Relaxed crystal structures

BaBiSe3 (P212121), relaxed in r2SCAN+rVV10:
{"group": "P2_12_12_1", "cell": {"a": 4.407, "b": 16.192, "c": 16.977}, "sites": [["Ba", "4a", 0.2421, 0.0368, 0.3316], ["Ba", "4a", 0.2152, 0.8927, 0.0913], ["Bi", "4a", 0.2408, 0.7173, 0.7044], ["Bi", "4a", 0.249, 0.6286, 0.4692], ["Se", "4a", 0.1553, 0.7652, 0.9338], ["Se", "4a", 0.1631, 0.2923, 0.6851], ["Se", "4a", 0.2018, 0.1775, 0.9047], ["Se", "4a", 0.223, 0.0997, 0.134], ["Se", "4a", 0.2338, 0.5266, 0.0274], ["Se", "4a", 0.232, 0.5657, 0.7717]]}

PrLuSe3 (Cmcm), relaxed in r2SCAN+rVV10:
{"group": "Cmcm", "cell": {"a": 4.02, "b": 13.026, "c": 9.926}, "sites": [["Pr", "4c", 0, 0.2522, 0.25], ["Lu", "4a", 0, 0, 0], ["Se", "4c", 0, 0.9163, 0.25], ["Se", "8f", 0, 0.3573, 0.5613]]}

PrLuSe3 (Pnma), relaxed in r2SCAN+rVV10:
{"group": "Pnma", "cell": {"a": 7.619, "b": 10.21, "c": 6.858}, "sites": [["Pr", "4c", 0.1038, 0.25, 0.9579], ["Lu", "4b", 0, 0, 0.5], ["Se", "4c", 0.4549, 0.25, 0.1435], ["Se", "8d", 0.3167, 0.0681, 0.6707]]}
